Relaxed structures from a DFT study of a regular In-O bond near the interface of amorphous HfO2 on amorphous In3GaZn2O8

They can include metastable forms and reference structures, such as a clean host or a free molecule. Learned potentials proposed many of the starting structures, and made any amorphous part.

A reaction's end (Ga10H2Hf40In30O160Zn20), relaxed in r2SCAN:
262
Lattice="11 0 0 0 11 0 0 0 26.6804" pbc="T T T"
O 4.35 5.736 0.327
In 1.725 9.248 0.263
O 5.067 0.007 0.512
Ga 0.84 4.081 0.741
O 3.475 8.257 0.724
O 10.509 5.391 0.911
In 9.626 1.833 0.951
Zn 5.068 1.874 1.079
O 0.404 7.783 1.127
O 7.004 5.296 1.428
Zn 6.905 7.384 1.42
O 7.415 9.653 1.478
O 8.852 7.338 1.581
In 9.611 9.387 1.792
O 0.584 2.61 1.912
O 0.699 10.211 1.901
In 1.879 0.951 1.984
O 1.942 5.051 1.976
In 4.865 9.504 1.956
In 3.657 6.503 2.106
Zn 7.217 0.416 2.273
In 8.883 5.261 2.338
O 3.57 2.156 2.412
Ga 0.731 6.452 2.405
O 9.231 0.404 2.479
O 6.425 2.273 2.505
Zn 5.925 4.117 2.46
O 9.141 3.195 2.759
O 5.385 7.606 2.755
O 3.127 10.406 2.929
Zn 3.025 3.795 3.286
O 2.114 7.335 3.296
O 4.596 5.019 3.466
O 5.784 10.708 3.538
O 10.507 5.917 3.666
In 1.535 9.246 3.702
Zn 4.243 0.856 3.825
O 10.262 9.084 3.886
Zn 7.749 2.431 3.964
In 10.988 3.381 3.981
O 7.888 5.623 4.232
O 0.686 1.274 4.257
In 9.943 0.121 4.515
In 5.767 6.586 4.656
In 9.237 7.373 4.67
O 1.85 3.943 4.778
O 8.005 0.691 4.946
O 7.283 8.101 4.869
In 6.637 9.948 5.323
O 3.491 1.348 5.476
O 9.786 3.656 5.639
O 7.047 3.099 5.668
O 3.834 6.921 5.667
O 1.846 9.3 5.757
Ga 8.082 4.655 5.851
In 1.534 1.173 6.224
In 2.593 5.281 6.189
O 4.74 9.716 6.328
O 6.312 5.519 6.353
O 10.659 0.043 6.516
Ga 3.353 8.474 6.524
O 9.896 7.945 6.551
Zn 5.493 3.598 6.842
Ga 4.249 0.42 6.892
In 7.621 1.436 6.96
Zn 0.319 9.175 6.977
O 7.454 10.361 7.21
O 5.557 1.578 7.409
O 8.816 5.325 7.44
O 3.805 4.224 7.455
O 1.01 5.542 7.461
In 10.572 3.986 7.664
O 2.724 0.309 7.89
O 0.847 2.266 7.915
Ga 9.139 7.064 7.937
O 9.072 2.326 8.085
Zn 6.378 6.062 8.168
O 2.843 8.096 8.263
In 10.312 0.579 8.559
O 7.53 7.563 8.748
O 6.336 4.085 8.758
O 0.497 9.76 8.859
Zn 1.464 6.73 8.966
In 7.02 9.687 9.102
O 10.408 7.025 9.28
Zn 5.399 1.32 9.413
Zn 2.121 1.947 9.353
In 4.289 4.473 9.49
In 2.638 9.805 9.513
O 4.962 10.389 9.595
O 7.273 1.2 9.72
In 8.012 3.36 9.748
O 9.051 10.028 9.73
O 10.043 4.245 9.791
O 5.267 6.415 9.82
O 3.973 2.465 9.886
O 2.645 5.641 10.225
Ga 10.51 8.796 10.256
O 10.442 1.198 10.513
O 2.314 0.46 10.736
O 1.33 8.007 10.709
Ga 9.797 5.909 10.774
In 7.002 7.059 11.003
In 3.752 7.191 11.099
O 1.643 2.971 11.179
O 8.004 5.255 11.159
O 6.631 9.088 11.168
In 8.546 0.561 11.253
H 6.036 3.497 11.271
O 9.157 7.661 11.33
H 6.214 2.804 11.475
In 10.609 3.031 11.591
O 3.535 9.153 11.59
Ga 5.138 10.129 11.568
O 8.525 2.693 11.777
Zn 0.769 0.382 11.852
In 3.537 1.933 11.938
In 2.004 4.805 12.109
O 10.802 9.692 12.073
O 5.411 0.889 12.243
O 3.982 4.069 12.183
O 10.858 5.25 12.18
O 5.38 6.759 12.539
In 1.344 8.351 12.79
Zn 8.051 4.218 12.906
O 8.064 10.7 13.045
In 9.126 8.795 13.102
O 10.814 1.497 13.156
O 2.579 6.6 13.2
Ga 4.955 5.114 13.293
O 2.591 0.991 13.572
O 5.199 9.85 13.678
O 6.4 4.139 13.819
O 10.706 7.516 13.881
O 1.2 3.931 13.964
Zn 5.861 8.043 13.986
O 7.715 7.696 14.067
Hf 6.353 0.416 14.228
Zn 3.374 10.373 14.341
O 9.193 4.604 14.42
Hf 10.969 5.601 14.388
Zn 9.768 0.716 14.677
Hf 1.168 2.036 14.696
O 2.232 8.78 14.686
O 4.308 5.311 15.036
O 5.204 1.938 15.095
O 8.071 0.442 15.406
Hf 3.132 7.001 15.362
O 0.47 10.946 15.39
Zn 8.281 6.717 15.569
O 10.415 2.424 15.67
O 4.896 7.985 15.678
Hf 5.817 3.906 15.782
O 1.481 5.923 15.843
O 2.456 2.385 16.228
O 5.845 10.765 16.182
O 9.995 5.964 16.267
O 3.108 10.73 16.294
O 7.479 2.813 16.389
Hf 9.251 3.872 16.436
O 6.947 5.46 16.394
Hf 1.357 9.746 16.671
Hf 4.337 1.213 16.849
O 7.644 7.953 17.05
Hf 5.815 8.941 17.207
Hf 7.79 0.928 17.33
O 2.51 7.835 17.3
O 4.647 3.415 17.354
O 10.804 8.298 17.38
O 0.14 4.117 17.595
Hf 0.645 6.426 17.667
O 9.484 10.693 17.666
Hf 2.024 3.324 17.916
O 8.626 4.655 18.225
O 5.941 1.281 18.317
O 9.24 2.086 18.258
Hf 9.044 8.816 18.337
Hf 7.076 6.028 18.358
O 5.308 7.393 18.434
O 4.492 9.908 18.531
O 7.228 10.037 18.527
O 1.29 10.676 18.479
O 3.36 1.881 18.678
O 2.188 5.191 18.724
O 0.894 2.143 19.128
Hf 10.486 0.57 19.236
Hf 5.236 3.003 19.444
Hf 10.053 3.684 19.437
O 5.98 4.821 19.355
Hf 3.595 8.153 19.359
O 10.68 5.876 19.51
O 8.348 7.198 19.496
O 1.48 7.723 19.742
O 10.011 9.491 20.004
Hf 5.907 10.709 20.043
Hf 2.503 0.671 20.09
O 6.828 2.439 20.505
Hf 1.528 5.784 20.646
O 4.52 1.045 20.73
O 9.826 1.947 20.714
O 8.72 4.506 20.741
O 3.623 6.592 20.66
O 2.723 9.705 20.734
O 5.097 9.05 20.92
O 0.64 0.186 21.011
O 0.491 3.997 21.043
O 4.279 3.694 21.136
Hf 9.297 6.353 21.145
Hf 0.704 9.077 21.196
O 7.342 10.673 21.392
O 2.3 1.926 21.717
O 0.103 6.983 21.889
Hf 7.491 3.481 21.994
Hf 0.319 2.147 22.085
O 8.031 7.618 22.095
Hf 4.4 5.496 22.21
O 6.414 5.202 22.384
O 2.263 5.639 22.54
Hf 4.15 2.151 22.649
Hf 3.911 9.133 22.588
Hf 8.209 9.532 22.668
O 1.966 8.564 22.824
O 10.224 9.403 22.801
O 4.193 0.032 23.114
O 8.861 5.373 23.09
O 6.19 2.36 23.256
O 8.899 2.613 23.281
O 4.806 7.365 23.278
O 4.038 4.056 23.621
O 0.607 0.672 23.729
O 0.44 3.251 23.817
Hf 7.261 6.589 23.804
Hf 1.354 6.868 23.829
O 7.273 8.652 24.268
O 8.617 10.923 24.258
Hf 9.729 4.204 24.543
O 3.216 1.838 24.558
Hf 7.524 1.707 24.682
Hf 10.51 10.249 24.695
O 6.134 0.189 24.922
O 10.934 5.907 24.908
O 3.748 9.197 24.859
O 5.761 5.788 24.999
O 2.805 6.302 25.057
O 0.585 8.502 25.242
Hf 4.127 0.119 25.259
Hf 1.178 1.893 25.271
O 8.053 3.508 25.499
O 8.402 6.271 25.498
Hf 3.869 4.309 25.593
Hf 4.489 7.378 25.589
Hf 7.281 9.892 26.078
O 10.845 0.568 26.206
O 10.606 3.123 26.2
O 9.29 9.15 26.22
O 5.303 3.138 26.343
O 2.177 3.506 26.284
Zn 6.765 4.685 26.305
Hf 10.031 7.112 26.355
O 2.386 0.308 26.507
O 7.928 0.961 26.645
O 6.042 8.288 26.56

A reaction's end (Ga10H2Hf40In30O160Zn20), relaxed in r2SCAN:
262
Lattice="11 0 0 0 11 0 0 0 26.6804" pbc="T T T"
O 4.349 5.733 0.327
In 1.722 9.251 0.268
O 5.057 0.008 0.521
Ga 0.839 4.08 0.746
O 3.471 8.258 0.731
O 10.513 5.394 0.912
In 9.621 1.831 0.956
Zn 5.062 1.878 1.076
O 0.403 7.785 1.131
O 7.001 5.299 1.433
Zn 6.91 7.391 1.417
O 7.415 9.646 1.48
O 8.857 7.341 1.595
In 9.619 9.39 1.8
O 0.585 2.613 1.921
O 0.708 10.207 1.918
In 1.879 0.95 1.999
O 1.942 5.045 1.991
In 4.862 9.505 1.962
In 3.658 6.5 2.102
Zn 7.215 0.412 2.262
In 8.888 5.259 2.33
O 3.567 2.161 2.417
Ga 0.737 6.456 2.408
O 9.23 0.404 2.492
O 6.414 2.265 2.515
Zn 5.93 4.113 2.466
O 9.139 3.193 2.756
O 5.386 7.607 2.756
O 3.134 10.408 2.95
Zn 3.025 3.798 3.301
O 2.124 7.333 3.301
O 4.597 5.019 3.467
O 5.797 10.703 3.55
O 10.523 5.903 3.669
In 1.554 9.242 3.733
Zn 4.266 0.867 3.816
O 10.28 9.088 3.897
Zn 7.759 2.406 3.959
In 10.994 3.394 3.974
O 7.909 5.633 4.218
O 0.694 1.277 4.258
In 9.955 0.123 4.532
In 5.774 6.598 4.637
In 9.251 7.373 4.666
O 1.862 3.914 4.816
O 7.296 8.106 4.881
O 8.021 0.689 4.974
In 6.654 9.953 5.34
O 3.507 1.346 5.47
O 9.8 3.646 5.639
O 7.061 3.094 5.653
O 3.853 6.896 5.715
Ga 8.099 4.652 5.828
O 1.876 9.245 5.797
In 1.549 1.235 6.219
In 2.623 5.248 6.23
O 6.325 5.515 6.303
O 4.755 9.7 6.359
O 10.698 0.063 6.536
O 9.932 7.963 6.534
Ga 3.381 8.444 6.579
Zn 5.51 3.605 6.805
Ga 4.259 0.415 6.883
In 7.616 1.458 6.989
Zn 0.335 9.198 6.987
O 7.451 10.382 7.233
O 5.549 1.583 7.424
O 8.852 5.358 7.394
O 3.831 4.179 7.489
O 1.053 5.522 7.519
In 10.565 3.996 7.673
O 2.729 0.33 7.88
O 0.859 2.295 7.923
Ga 9.181 7.084 7.92
O 9.085 2.338 8.096
Zn 6.43 6.121 8.084
O 2.906 8.077 8.356
In 10.318 0.602 8.576
O 6.433 4.118 8.64
O 7.584 7.589 8.718
O 0.499 9.75 8.892
Zn 1.465 6.672 9.032
In 7.023 9.661 9.109
Zn 2.123 2.031 9.35
O 10.435 7.048 9.277
Zn 5.38 1.322 9.427
In 4.463 4.457 9.497
In 2.636 9.867 9.487
O 4.968 10.394 9.614
O 7.248 1.292 9.745
O 5.307 6.536 9.665
O 9.038 10.084 9.738
In 8.013 3.417 9.77
O 10.066 4.264 9.801
O 3.953 2.455 9.962
O 2.782 5.533 10.335
Ga 10.474 8.807 10.255
O 10.414 1.258 10.525
O 2.209 0.477 10.704
O 1.394 7.883 10.743
Ga 9.827 5.941 10.783
In 3.743 7.316 10.81
In 6.95 7.019 11.013
O 8.062 5.303 11.168
O 6.622 9.061 11.172
In 8.51 0.625 11.263
O 1.67 2.983 11.256
O 9.154 7.693 11.296
O 5.527 4.215 11.381
H 5.744 3.296 11.593
O 3.513 9.194 11.578
Ga 5.149 10.123 11.597
In 10.597 3.07 11.652
O 8.482 2.743 11.794
Zn 0.681 0.368 11.854
In 3.419 1.776 11.934
O 10.807 9.65 12.034
O 5.375 0.927 12.241
In 2.031 4.803 12.19
O 10.883 5.265 12.18
O 5.177 6.746 12.467
In 1.31 8.321 12.814
H 3.647 3.928 12.899
Zn 8.056 4.285 12.926
O 8.046 10.712 13.042
Ga 4.986 4.988 13.108
In 9.056 8.789 13.079
O 10.752 1.479 13.164
O 2.219 6.48 13.46
O 2.524 0.921 13.6
O 5.193 9.847 13.651
O 6.412 4.098 13.843
O 10.617 7.568 13.921
Zn 5.761 7.973 13.944
O 1.109 3.875 13.991
O 7.626 7.614 13.967
Hf 6.315 0.432 14.252
O 9.227 4.65 14.418
Hf 0.031 5.657 14.418
Zn 3.37 10.323 14.378
Zn 9.711 0.681 14.688
Hf 1.1 1.997 14.732
O 2.22 8.754 14.703
O 4.349 5.338 14.945
O 5.165 1.955 15.094
O 8.016 0.419 15.424
Hf 3.105 6.936 15.38
O 0.416 10.916 15.394
Zn 8.272 6.73 15.52
O 10.344 2.383 15.697
O 4.851 7.995 15.664
Hf 5.779 3.945 15.775
O 1.498 5.836 15.959
O 2.412 2.383 16.229
O 5.766 10.762 16.16
O 9.998 5.997 16.276
O 3.062 10.742 16.307
O 7.458 2.828 16.39
Hf 9.231 3.9 16.419
O 6.949 5.47 16.38
Hf 1.328 9.733 16.68
Hf 4.293 1.232 16.842
O 7.627 7.968 17.016
Hf 5.783 8.94 17.188
Hf 7.766 0.96 17.345
O 4.598 3.435 17.345
O 2.482 7.835 17.326
O 10.779 8.311 17.396
O 0.095 4.102 17.608
Hf 0.614 6.44 17.711
O 9.458 10.707 17.671
Hf 1.986 3.333 17.917
O 8.606 4.66 18.22
O 5.907 1.293 18.304
O 9.194 2.081 18.304
Hf 7.064 6.033 18.345
Hf 9.009 8.832 18.329
O 5.285 7.391 18.417
O 4.467 9.899 18.531
O 7.194 10.046 18.511
O 1.261 10.675 18.486
O 3.328 1.892 18.679
O 2.157 5.177 18.762
O 0.864 2.143 19.138
Hf 10.456 0.568 19.251
O 5.959 4.825 19.335
Hf 3.565 8.146 19.345
Hf 5.206 3.013 19.435
Hf 10.022 3.68 19.446
O 10.651 5.867 19.53
O 8.327 7.206 19.486
O 1.444 7.711 19.747
O 9.982 9.493 20.007
Hf 5.88 10.704 20.037
Hf 2.477 0.669 20.086
O 6.795 2.444 20.502
O 4.495 1.041 20.725
O 9.801 1.945 20.739
O 8.687 4.513 20.743
Hf 1.503 5.776 20.667
O 3.6 6.599 20.668
O 2.7 9.698 20.727
O 5.081 9.05 20.923
O 0.62 0.183 21.02
O 4.261 3.698 21.136
O 0.462 3.994 21.061
Hf 9.272 6.357 21.146
Hf 0.68 9.075 21.196
O 7.323 10.672 21.382
O 2.283 1.925 21.718
O 0.079 6.982 21.902
Hf 7.469 3.474 21.993
Hf 0.303 2.145 22.092
O 8.008 7.625 22.095
Hf 4.386 5.498 22.209
O 6.4 5.203 22.384
Hf 4.133 2.148 22.645
O 2.25 5.637 22.554
Hf 3.892 9.132 22.582
Hf 8.19 9.54 22.667
O 1.945 8.565 22.825
O 10.204 9.406 22.805
O 4.18 0.029 23.116
O 8.849 5.38 23.098
O 6.173 2.357 23.261
O 8.877 2.618 23.292
O 4.786 7.368 23.282
O 4.026 4.055 23.621
O 0.596 0.67 23.738
O 0.425 3.247 23.827
Hf 7.252 6.592 23.806
Hf 1.341 6.872 23.836
O 7.261 8.654 24.271
O 8.601 10.927 24.266
Hf 9.717 4.204 24.547
O 3.203 1.837 24.558
Hf 7.506 1.715 24.694
Hf 10.495 10.249 24.698
O 6.122 0.189 24.93
O 10.922 5.908 24.912
O 3.729 9.198 24.866
O 5.751 5.789 24.997
O 2.793 6.304 25.067
O 0.575 8.503 25.248
Hf 4.116 0.118 25.26
Hf 1.168 1.89 25.279
O 8.048 3.511 25.516
O 8.39 6.28 25.509
Hf 3.862 4.308 25.591
Hf 4.479 7.38 25.588
Hf 7.275 9.89 26.08
O 10.835 0.564 26.215
O 10.6 3.123 26.209
O 9.282 9.151 26.226
O 5.3 3.134 26.335
O 2.173 3.506 26.287
Zn 6.756 4.694 26.308
Hf 10.027 7.114 26.357
O 2.379 0.312 26.517
O 6.033 8.289 26.564
O 7.916 0.961 26.659

A reaction's end (Ga10H2Hf40In30O160Zn20), relaxed in HSE06:
262
Lattice="11 0 0 0 11 0 0 0 26.6804" pbc="T T T"
O 4.344 5.782 0.325
In 1.719 9.242 0.264
O 5.046 0.03 0.53
O 3.479 8.289 0.717
Ga 0.833 4.077 0.751
O 10.509 5.395 0.917
In 9.641 1.824 0.954
Zn 5.068 1.888 1.106
O 0.41 7.786 1.116
O 7.033 5.312 1.428
Zn 6.905 7.398 1.419
O 7.429 9.672 1.468
O 8.858 7.359 1.565
In 9.61 9.401 1.791
In 1.904 0.943 1.928
O 0.604 2.59 1.911
O 0.698 10.216 1.895
O 1.942 5.07 1.96
In 4.852 9.523 1.958
In 3.66 6.531 2.102
Zn 7.214 0.416 2.296
O 3.561 2.154 2.432
Zn 5.939 4.137 2.443
In 8.899 5.277 2.35
Ga 0.733 6.461 2.399
O 9.233 0.415 2.483
O 6.447 2.29 2.51
O 9.175 3.214 2.769
O 5.379 7.631 2.754
O 3.109 10.411 2.921
Zn 3.023 3.822 3.262
O 2.117 7.363 3.264
O 4.604 5.043 3.439
O 5.765 10.711 3.548
O 10.493 5.983 3.655
In 1.523 9.255 3.691
Zn 4.204 0.846 3.847
O 10.248 9.104 3.882
Zn 7.77 2.441 3.966
In -0.001 3.349 4
O 7.896 5.637 4.236
O 0.649 1.283 4.313
In 9.93 0.12 4.525
O 1.842 3.998 4.743
In 5.756 6.592 4.656
In 9.223 7.396 4.667
O 7.998 0.682 4.945
O 7.267 8.109 4.864
In 6.617 9.944 5.325
O 3.453 1.313 5.505
O 9.801 3.681 5.64
O 7.067 3.102 5.674
O 3.815 6.915 5.666
O 1.827 9.299 5.74
Ga 8.09 4.662 5.847
In 2.581 5.274 6.196
In 1.513 1.108 6.256
O 6.314 5.526 6.338
O 4.723 9.71 6.321
O 10.632 0.015 6.532
O 9.888 7.914 6.549
Ga 3.333 8.473 6.513
Zn 5.507 3.602 6.847
Ga 4.242 0.405 6.914
In 7.61 1.43 6.951
Zn 0.303 9.158 6.979
O 7.419 10.367 7.207
O 5.552 1.576 7.395
O 3.82 4.25 7.447
O 8.809 5.306 7.448
O 1.016 5.501 7.482
In 10.567 3.962 7.664
O 2.721 0.276 7.912
O 0.837 2.237 7.917
Ga 9.143 7.037 7.939
O 9.067 2.299 8.07
Zn 6.38 6.047 8.163
O 2.807 8.103 8.243
In 10.292 0.565 8.568
O 7.532 7.551 8.737
O 6.336 4.081 8.765
O 0.47 9.75 8.867
Zn 1.466 6.712 8.978
In 7.022 9.66 9.092
O 10.402 7.009 9.287
Zn 5.408 1.328 9.408
Zn 2.117 1.923 9.361
In 4.283 4.469 9.476
In 2.609 9.776 9.527
O 5.008 10.396 9.576
O 7.281 1.247 9.739
In 8.014 3.354 9.743
O 9.029 10.031 9.736
O 10.028 4.226 9.785
O 5.261 6.397 9.823
O 3.97 2.47 9.887
O 2.658 5.636 10.243
Ga 10.495 8.787 10.261
O 10.428 1.182 10.517
O 2.313 0.439 10.742
O 1.313 8.012 10.714
Ga 9.791 5.893 10.774
In 6.993 7.038 10.984
In 3.769 7.16 11.134
O 1.635 2.958 11.177
O 8.003 5.255 11.159
O 6.624 9.053 11.154
In 8.531 0.571 11.252
H 6.024 3.491 11.286
O 9.149 7.651 11.322
H 6.215 2.797 11.478
O 3.562 9.129 11.525
Ga 5.148 10.119 11.537
In 10.609 3.015 11.581
O 8.538 2.697 11.776
Zn 0.756 0.368 11.853
In 3.536 1.919 11.93
In 2.004 4.781 12.108
O 10.791 9.674 12.082
O 5.4 0.871 12.232
O 3.968 4.044 12.209
O 10.86 5.229 12.167
O 5.391 6.73 12.546
In 1.31 8.309 12.788
Zn 8.041 4.205 12.909
O 8.048 10.69 13.024
In 9.108 8.785 13.08
O 10.823 1.498 13.161
O 2.589 6.592 13.173
Ga 4.943 5.094 13.306
O 2.602 0.997 13.567
O 5.193 9.846 13.67
O 6.391 4.128 13.826
O 10.685 7.487 13.861
O 1.204 3.927 13.957
Zn 5.86 8.039 13.977
O 7.72 7.738 14.101
Hf 6.353 0.403 14.219
Zn 3.366 10.366 14.336
O 9.186 4.597 14.424
Hf 10.96 5.578 14.378
Zn 9.783 0.73 14.701
Hf 1.181 2.03 14.69
O 2.223 8.77 14.656
O 4.311 5.311 15.046
O 5.217 1.926 15.102
O 8.07 0.451 15.393
Hf 3.125 7.004 15.358
O 0.486 10.954 15.404
Zn 8.282 6.719 15.577
O 10.433 2.438 15.668
O 4.889 7.982 15.676
Hf 5.823 3.901 15.789
O 1.475 5.918 15.821
O 2.461 2.378 16.233
O 5.858 10.762 16.186
O 10.002 5.954 16.259
O 3.118 10.72 16.294
O 7.483 2.811 16.4
Hf 9.254 3.868 16.443
O 6.956 5.451 16.401
Hf 1.368 9.743 16.682
Hf 4.341 1.213 16.849
O 7.642 7.941 17.072
Hf 5.812 8.934 17.205
Hf 7.786 0.923 17.322
O 2.484 7.831 17.269
O 4.656 3.394 17.352
O 10.796 8.295 17.388
O 0.141 4.118 17.599
Hf 0.643 6.419 17.646
O 9.471 10.693 17.675
Hf 2.022 3.32 17.913
O 8.639 4.662 18.226
O 5.944 1.273 18.327
O 9.247 2.086 18.251
Hf 9.043 8.817 18.349
Hf 7.084 6.027 18.362
O 5.312 7.394 18.438
O 4.498 9.898 18.531
O 7.221 10.03 18.526
O 1.289 10.681 18.481
O 3.363 1.888 18.682
O 2.183 5.19 18.712
O 0.9 2.145 19.129
Hf 10.488 0.576 19.233
O 5.983 4.81 19.335
Hf 10.057 3.687 19.438
Hf 3.626 8.154 19.4
Hf 5.242 2.997 19.451
O 10.692 5.888 19.511
O 8.353 7.198 19.506
O 1.514 7.733 19.76
O 10.021 9.5 20.003
Hf 5.897 10.701 20.034
Hf 2.499 0.684 20.094
O 6.827 2.444 20.518
Hf 1.537 5.792 20.638
O 4.518 1.042 20.729
O 9.836 1.953 20.708
O 8.722 4.508 20.738
O 3.633 6.565 20.66
O 2.721 9.725 20.749
O 5.072 9.034 20.911
O 0.641 0.198 21.007
O 0.492 4.004 21.037
Hf 9.31 6.35 21.143
O 4.302 3.693 21.155
Hf 0.712 9.086 21.195
O 7.321 10.64 21.388
O 2.305 1.933 21.721
O 0.114 6.99 21.886
Hf 7.49 3.494 21.999
Hf 0.324 2.158 22.08
O 8.052 7.614 22.105
Hf 4.397 5.497 22.233
O 6.415 5.216 22.392
O 2.264 5.643 22.538
Hf 3.906 9.148 22.602
Hf 4.158 2.154 22.657
Hf 8.217 9.528 22.667
O 1.968 8.57 22.827
O 10.232 9.409 22.801
O 4.211 0.043 23.124
O 8.864 5.367 23.081
O 6.197 2.366 23.263
O 8.896 2.623 23.281
O 4.798 7.379 23.275
O 4.041 4.054 23.64
O 0.603 0.686 23.722
O 0.427 3.256 23.819
Hf 7.274 6.59 23.803
Hf 1.355 6.873 23.823
O 8.623 10.918 24.25
O 7.29 8.65 24.267
O 3.214 1.832 24.564
Hf 9.721 4.22 24.553
Hf 7.542 1.707 24.675
Hf 10.52 10.257 24.689
O 3.755 9.212 24.85
O 6.143 0.2 24.943
O 10.941 5.918 24.91
O 5.765 5.812 25.002
O 2.816 6.315 25.046
O 0.595 8.514 25.241
Hf 4.134 0.126 25.267
Hf 1.174 1.91 25.259
O 8.041 3.513 25.486
O 8.424 6.252 25.484
Hf 3.852 4.346 25.606
Hf 4.498 7.401 25.588
Hf 7.305 9.9 26.075
O 10.854 0.58 26.193
O 10.597 3.128 26.209
O 9.307 9.158 26.217
O 2.165 3.519 26.279
Zn 6.763 4.692 26.306
O 5.269 3.197 26.406
Hf 10.034 7.117 26.362
O 2.382 0.297 26.505
O 7.959 0.969 26.629
O 6.05 8.312 26.555
